Relaxed crystal structures

AuCrF7 (P1), relaxed in r2SCAN+U+rVV10:
{"group": "P1", "cell": {"a": 3.759, "b": 3.953, "c": 8.449, "alpha": 89.69, "beta": 81.46, "gamma": 89.96}, "sites": [["Au", "1a", 0, 0, 0], ["Cr", "1a", 0.0034, 0.3845, 0.4788], ["F", "1a", 0.0038, 0.9436, 0.4781], ["F", "1a", 0.0691, 0.4953, 0.2788], ["F", "1a", 0.4203, 0.0014, 0.8409], ["F", "1a", 0.5032, 0.3962, 0.4791], ["F", "1a", 0.5784, 0.9985, 0.1588], ["F", "1a", 0.9371, 0.4924, 0.6776], ["F", "1a", 0.9516, 0.5003, 0.9815]]}

AuCrF7 (P-1), relaxed in r2SCAN+U+rVV10:
{"group": "P-1", "cell": {"a": 7.031, "b": 4.646, "c": 3.772, "alpha": 68.41, "beta": 82.52, "gamma": 92.92}, "sites": [["Au", "1e", 0.5, 0.5, 0], ["Cr", "1c", 0, 0.5, 0], ["F", "1g", 0, 0.5, 0.5], ["F", "2i", 0.1258, 0.8682, 0.7962], ["F", "2i", 0.2355, 0.3131, 0.0364], ["F", "2i", 0.4003, 0.7363, 0.2924]]}

AuCrF7 (C2/c), relaxed in r2SCAN+U+rVV10:
{"group": "C2/c", "cell": {"a": 3.79, "b": 9.564, "c": 12.84, "beta": 98.89}, "sites": [["Au", "4a", 0, 0, 0], ["Cr", "4e", 0, 0.1545, 0.25], ["F", "4e", 0.5, 0.1441, 0.25], ["F", "8f", 0.0437, 0.9967, 0.3472], ["F", "8f", 0.0591, 0.2692, 0.3529], ["F", "8f", 0.6051, 0.1251, 0.4675]]}

AuCrF7 (P-1), relaxed in r2SCAN+U+rVV10:
{"group": "P-1", "cell": {"a": 5.468, "b": 4.901, "c": 10.854, "alpha": 73, "beta": 61.96, "gamma": 76.75}, "sites": [["Cr", "2i", 0.9364, 1.0199, 0.1534], ["Au", "2i", 0.3609, 0.514, 0.2905], ["F", "2i", 0.1197, 0.1982, -0.045], ["F", "2i", 0.2771, 0.7859, 0.1316], ["F", "2i", 0.5997, 0.2478, 0.1571], ["F", "2i", 1.0223, 0.2705, 0.2033], ["F", "2i", 0.7611, 0.7793, 0.3026], ["F", "2i", 0.143, 0.7709, 0.4123], ["F", "2i", 0.4657, 0.2619, 0.4288]]}

AuCrF7 (P21), relaxed in r2SCAN+U+rVV10:
{"group": "P2_1", "cell": {"a": 6.554, "b": 5.368, "c": 7.304, "beta": 117.62}, "sites": [["Cr", "2a", 0.0756, 0, 0.2134], ["Au", "2a", 0.5736, 0.246, 0.2157], ["F", "2a", 0.009, 0.2441, 0.0078], ["F", "2a", 0.1353, 0.2186, 0.4003], ["F", "2a", 0.1304, 0.7469, 0.3737], ["F", "2a", 0.3893, -0.0161, 0.2653], ["F", "2a", 0.7582, -0.0078, 0.1548], ["F", "2a", 0.4084, 0.4895, 0.2775], ["F", "2a", 0.737, 0.4981, 0.1586]]}

AuCrF7 (P-1), relaxed in r2SCAN+U+rVV10:
{"group": "P-1", "cell": {"a": 6.407, "b": 5.645, "c": 8.459, "alpha": 58, "beta": 67.06, "gamma": 89.51}, "sites": [["Cr", "2i", 0.8323, 0.8373, 0.237], ["Au", "2i", 0.334, 0.0981, 0.229], ["F", "2i", 0.0104, 0.2081, 0.9944], ["F", "2i", 0.7088, -0.0554, 0.3983], ["F", "2i", 0.7214, 0.471, 0.3982], ["F", "2i", 0.0968, 0.7915, 0.2921], ["F", "2i", 0.5806, 0.8975, 0.1613], ["F", "2i", 0.1031, 0.2858, 0.2917], ["F", "2i", 0.5629, 0.3875, 0.1638]]}

AuCrF7 (P-1), relaxed in r2SCAN+U+rVV10:
{"group": "P-1", "cell": {"a": 5.979, "b": 5.03, "c": 8.416, "alpha": 68.32, "beta": 85.14, "gamma": 79.79}, "sites": [["Cr", "2i", 0.7865, 0.1278, 0.2306], ["Au", "2i", 0.2897, 0.6396, 0.2184], ["F", "2i", 0.0808, 0.009, 0.1428], ["F", "2i", 0.4892, 0.2653, 0.3045], ["F", "2i", 0.7468, 0.4395, 0.9915], ["F", "2i", 0.8325, 0.8562, 0.4248], ["F", "2i", 0.8944, 0.4075, 0.2582], ["F", "2i", 0.6504, 0.9537, 0.1288], ["F", "2i", 0.3276, 0.7117, 0.4175]]}

AuCrF7 (P21), relaxed in r2SCAN+U+rVV10:
{"group": "P2_1", "cell": {"a": 7.124, "b": 5.534, "c": 6.638, "beta": 110.62}, "sites": [["Cr", "2a", 0.8281, 0.036, 0.2078], ["Au", "2a", 0.3401, 0.9799, 0.2285], ["F", "2a", 0.1219, 1.0378, 0.3392], ["F", "2a", 0.5454, -0.0408, 0.0939], ["F", "2a", 0.7693, 0.165, 0.8951], ["F", "2a", 0.8654, 0.7827, 0.07], ["F", "2a", 0.8107, 0.3449, 0.2395], ["F", "2a", 0.8282, 0.9391, 0.4511], ["F", "2a", 0.4605, 0.2705, 0.3666]]}

AuCrF7 (P-1), relaxed in r2SCAN+U+rVV10:
{"group": "P-1", "cell": {"a": 6.418, "b": 5.578, "c": 7.557, "alpha": 77.75, "beta": 64.82, "gamma": 90.1}, "sites": [["Cr", "2i", 0.8375, 0.9555, 0.228], ["Au", "2i", 0.3432, 0.2152, 0.217], ["F", "2i", 0.0103, 0.2074, 0.9964], ["F", "2i", 0.7164, 0.1385, 0.3928], ["F", "2i", 0.7303, 0.6703, 0.3828], ["F", "2i", 0.1019, 0.9392, 0.284], ["F", "2i", 0.5846, 0.9759, 0.1556], ["F", "2i", 0.1165, 0.4364, 0.2749], ["F", "2i", 0.5738, 0.471, 0.1551]]}

AuCrF7 (P-1), relaxed in r2SCAN+U+rVV10:
{"group": "P-1", "cell": {"a": 4.745, "b": 6.421, "c": 8.356, "alpha": 84.71, "beta": 88.64, "gamma": 68.92}, "sites": [["Au", "2i", 0.102, 0.1986, 0.2155], ["Cr", "2i", 0.1965, 0.2378, 0.7109], ["F", "2i", 0.0036, 0.2037, 0.545], ["F", "2i", 0.077, 0.9142, 0.1734], ["F", "2i", 0.1328, 0.4874, 0.254], ["F", "2i", 0.2757, 0.6555, 0.8875], ["F", "2i", 0.3244, 0.2035, 0.9091], ["F", "2i", 0.4003, 0.3835, 0.6183], ["F", "2i", 0.498, 0.9516, 0.6742]]}
